Relaxed point defects in Zr5CN4 (C2/m)

Each is one defect in a periodic cell, named by the atoms that it adds and removes. Nearby atoms may have rearranged, and its site needn't be the most stable one. Unless it was free, the lattice is the bulk crystal's, which may come from another functional.

Cu in place of one Zr atom (C8CuN32Zr39), relaxed in r2SCAN:
80
Lattice="3.9353 -6.5273 -6.9555 -3.9353 -6.5273 6.9555 -2.9414 0 -13.9056" pbc="T T T"
Zr -0.907 -6.525 -17.403
N 0.022 -6.526 -15.34
Zr -1.473 -8.159 -14.571
Zr -1.473 -4.892 -14.571
C -2.936 -9.797 -13.892
C -2.936 -6.525 -13.899
C -2.936 -3.254 -13.892
Zr 1.017 -6.526 -13.237
N -0.495 -8.166 -12.472
N -0.495 -4.885 -12.472
Zr -1.996 -9.842 -11.831
Zr -1.996 -6.526 -11.832
Zr -1.996 -3.209 -11.831
N -3.522 -11.356 -11.056
N -3.446 -8.171 -11.1
N 1.947 -6.526 -11.102
N -3.446 -4.88 -11.1
N -3.522 -1.696 -11.056
Zr 0.481 -8.168 -10.432
Zr 0.482 -4.883 -10.432
N -0.961 -9.799 -9.749
N -0.96 -6.526 -9.744
N -0.961 -3.252 -9.749
Zr -2.402 -11.447 -9.052
Zr -2.402 -1.604 -9.052
Zr -2.418 -8.159 -9.011
Zr 2.985 -6.525 -9.042
Zr -2.418 -4.892 -9.011
N -3.922 -9.786 -8.376
N 1.49 -8.156 -8.37
N -3.916 -6.525 -8.374
N 1.49 -4.895 -8.37
N -3.922 -3.265 -8.376
Zr 0.001 -9.808 -7.616
Zr -5.405 -8.162 -7.602
Zr 0.006 -6.526 -7.626
Zr -5.405 -4.889 -7.602
Zr 0.002 -3.243 -7.616
C -1.468 -11.427 -6.962
C 3.903 -6.526 -7.002
C -1.468 -1.624 -6.962
C -1.467 -8.157 -6.945
C -1.467 -4.894 -6.946
Zr -2.916 -9.807 -6.287
Zr -2.947 -6.526 -6.273
Zr -2.916 -3.245 -6.287
Zr 2.486 -8.147 -6.249
Zr 2.486 -4.904 -6.249
N 0.982 -9.79 -5.512
N -4.388 -8.206 -5.524
N 0.992 -6.526 -5.51
N -4.388 -4.845 -5.525
N 0.982 -3.262 -5.512
Cu -5.729 -6.527 -5.391
Zr -0.526 -11.411 -4.882
Zr -0.52 -8.152 -4.881
Zr -0.52 -4.9 -4.881
Zr -0.526 -1.64 -4.882
N -1.984 -9.782 -4.153
N -1.979 -6.525 -4.154
N -1.984 -3.269 -4.153
Zr -3.469 -8.129 -3.494
Zr -3.469 -4.923 -3.494
N 0.493 -11.429 -2.77
N 0.518 -8.151 -2.793
N 0.518 -4.9 -2.793
N 0.493 -1.622 -2.77
N -4.864 -6.526 -2.721
Zr -0.963 -9.801 -2.048
Zr -0.954 -6.526 -2.045
Zr -0.963 -3.25 -2.048
N -2.445 -8.156 -1.426
N -2.444 -4.895 -1.426
Zr -3.921 -6.525 -0.63
Zr -1.452 -8.163 0.687
Zr -1.452 -4.888 0.688
N -2.951 -6.525 1.45
Zr -1.993 -9.753 3.495
Zr -1.984 -6.526 3.489
Zr -1.993 -3.298 3.495

Cu in place of one C atom (C7CuN32Zr40), relaxed in r2SCAN:
80
Lattice="3.9353 -6.5273 -6.9555 -3.9353 -6.5273 6.9555 -2.9414 0 -13.9056" pbc="T T T"
Zr -0.943 -6.527 -17.411
N 0.01 -6.527 -15.329
Zr -1.484 -8.152 -14.579
Zr -1.484 -4.903 -14.579
Zr 1.007 -6.527 -13.236
N -0.504 -8.159 -12.476
N -0.504 -4.896 -12.476
Zr -1.996 -9.826 -11.854
Zr -1.991 -6.527 -11.856
Zr -1.996 -3.229 -11.854
N 1.928 -6.527 -11.157
N -3.456 -11.406 -11.089
N -3.443 -8.154 -11.108
N -3.443 -4.9 -11.108
N -3.456 -1.649 -11.089
Zr 0.489 -8.162 -10.426
Zr 0.489 -4.893 -10.426
N -0.967 -6.527 -9.754
N -0.962 -9.79 -9.749
N -0.962 -3.265 -9.749
Zr 2.928 -6.527 -9.174
Zr -2.421 -11.419 -9.018
Zr -2.406 -8.145 -9.021
Zr -2.406 -4.91 -9.021
Zr -2.421 -1.635 -9.018
N -3.898 -9.812 -8.387
N 1.458 -8.178 -8.392
N -3.887 -6.527 -8.395
N 1.458 -4.877 -8.392
N -3.898 -3.243 -8.387
Zr -5.304 -8.252 -7.663
Zr -5.304 -4.802 -7.663
Zr -0.007 -9.805 -7.629
Zr 0.021 -6.527 -7.621
Zr -0.007 -3.25 -7.629
C -1.471 -11.424 -6.953
C -1.471 -8.158 -6.953
C -1.471 -4.897 -6.953
C -1.471 -1.631 -6.953
Zr -2.935 -9.805 -6.276
Zr -2.962 -6.527 -6.285
Zr -2.935 -3.25 -6.276
Zr 2.363 -8.252 -6.243
Zr 2.363 -4.802 -6.243
N 0.956 -9.812 -5.518
N -4.399 -8.178 -5.513
N 0.945 -6.527 -5.511
N -4.399 -4.877 -5.513
N 0.956 -3.243 -5.518
Zr -0.521 -11.419 -4.888
Zr -0.535 -8.145 -4.884
Zr -0.535 -4.91 -4.884
Zr -0.521 -1.635 -4.888
Zr -5.87 -6.527 -4.731
N -1.979 -9.79 -4.156
N -1.974 -6.527 -4.151
N -1.979 -3.265 -4.156
Zr -3.43 -8.162 -3.479
Zr -3.43 -4.893 -3.479
Zr 1.968 -3.264 -3.478
N 0.514 -11.406 -2.816
N 0.501 -8.154 -2.797
N 0.501 -4.9 -2.797
N 0.514 -1.649 -2.816
N -4.869 -6.527 -2.749
Zr -0.946 -9.826 -2.051
Zr -0.946 -3.229 -2.051
Zr -0.95 -6.527 -2.05
N -2.437 -8.159 -1.429
N -2.437 -4.896 -1.429
Zr -3.948 -6.527 -0.669
C 0 -9.771 0
C 0 -6.527 0
C 0 -3.284 0
Cu 0 0 0
Zr -1.457 -8.152 0.674
Zr -1.457 -4.903 0.674
N -2.951 -6.527 1.424
Zr -1.998 -6.527 3.506
Zr -1.968 -3.264 3.478

Cu in place of one N atom (C8CuN31Zr40), relaxed in r2SCAN:
80
Lattice="3.9353 -6.5273 -6.9555 -3.9353 -6.5273 6.9555 -2.9414 0 -13.9056" pbc="T T T"
Zr -0.913 -6.527 -17.259
N 0.05 -6.527 -15.276
Zr -1.472 -8.155 -14.582
Zr -1.472 -4.899 -14.582
C -2.915 -9.767 -13.916
C -2.915 -3.288 -13.916
Zr 0.995 -6.527 -13.223
N -0.493 -8.161 -12.486
N -0.493 -4.894 -12.486
Zr -1.989 -9.777 -11.836
Zr -1.979 -6.527 -11.844
Zr -1.989 -3.278 -11.836
N -3.409 -11.397 -11.092
N -3.46 -8.161 -11.112
N 1.965 -6.527 -11.109
N -3.46 -4.894 -11.112
N -3.409 -1.657 -11.092
Zr 0.491 -8.16 -10.432
Zr 0.491 -4.894 -10.432
N -0.999 -6.527 -9.783
N -0.965 -9.793 -9.741
N -0.965 -3.262 -9.741
Zr -2.41 -11.421 -9.017
Zr -2.434 -8.163 -9.021
Zr 2.965 -6.527 -8.997
Zr -2.434 -4.891 -9.021
Zr -2.41 -1.634 -9.017
N -3.917 -9.788 -8.389
N 1.496 -8.183 -8.406
N -3.922 -6.527 -8.386
N 1.496 -4.872 -8.406
N -3.917 -3.267 -8.389
Zr -0.055 -6.527 -7.778
Zr -0.003 -9.766 -7.61
Zr -5.398 -8.15 -7.621
Zr -5.398 -4.905 -7.621
Zr -0.003 -3.288 -7.61
C -1.462 -11.423 -6.953
C -1.5 -8.175 -6.959
C -6.847 -6.527 -6.968
C -1.5 -4.88 -6.959
C -1.462 -1.631 -6.953
Zr -2.938 -9.806 -6.283
Zr 2.539 -8.248 -6.315
Zr -2.921 -6.527 -6.282
Zr 2.539 -4.806 -6.315
Zr -2.938 -3.249 -6.283
N 0.977 -9.839 -5.533
N -4.431 -8.155 -5.517
Cu 0.977 -6.527 -5.548
N -4.431 -4.9 -5.517
N 0.977 -3.215 -5.533
Zr -0.512 -11.43 -4.887
Zr -5.962 -6.527 -4.886
Zr -0.512 -1.625 -4.887
Zr -0.602 -8.252 -4.834
Zr -0.602 -4.803 -4.834
N -2.012 -9.82 -4.151
N -2.012 -3.235 -4.151
N -2.021 -6.527 -4.146
Zr 1.964 -9.755 -3.5
Zr -3.452 -8.146 -3.471
Zr -3.452 -4.909 -3.471
Zr 1.964 -3.3 -3.5
N 0.515 -11.43 -2.792
N 0.503 -8.184 -2.757
N -4.895 -6.527 -2.791
N 0.503 -4.87 -2.757
N 0.515 -1.625 -2.792
Zr -0.95 -9.794 -2.071
Zr -0.922 -6.527 -2.097
Zr -0.95 -3.261 -2.071
N -2.451 -8.155 -1.433
N -2.451 -4.9 -1.433
Zr -3.939 -6.527 -0.652
C -0.001 -6.527 -0.003
Zr -1.469 -8.145 0.666
Zr -1.469 -4.909 0.666
N -2.956 -6.527 1.432
Zr -1.964 -6.527 3.468
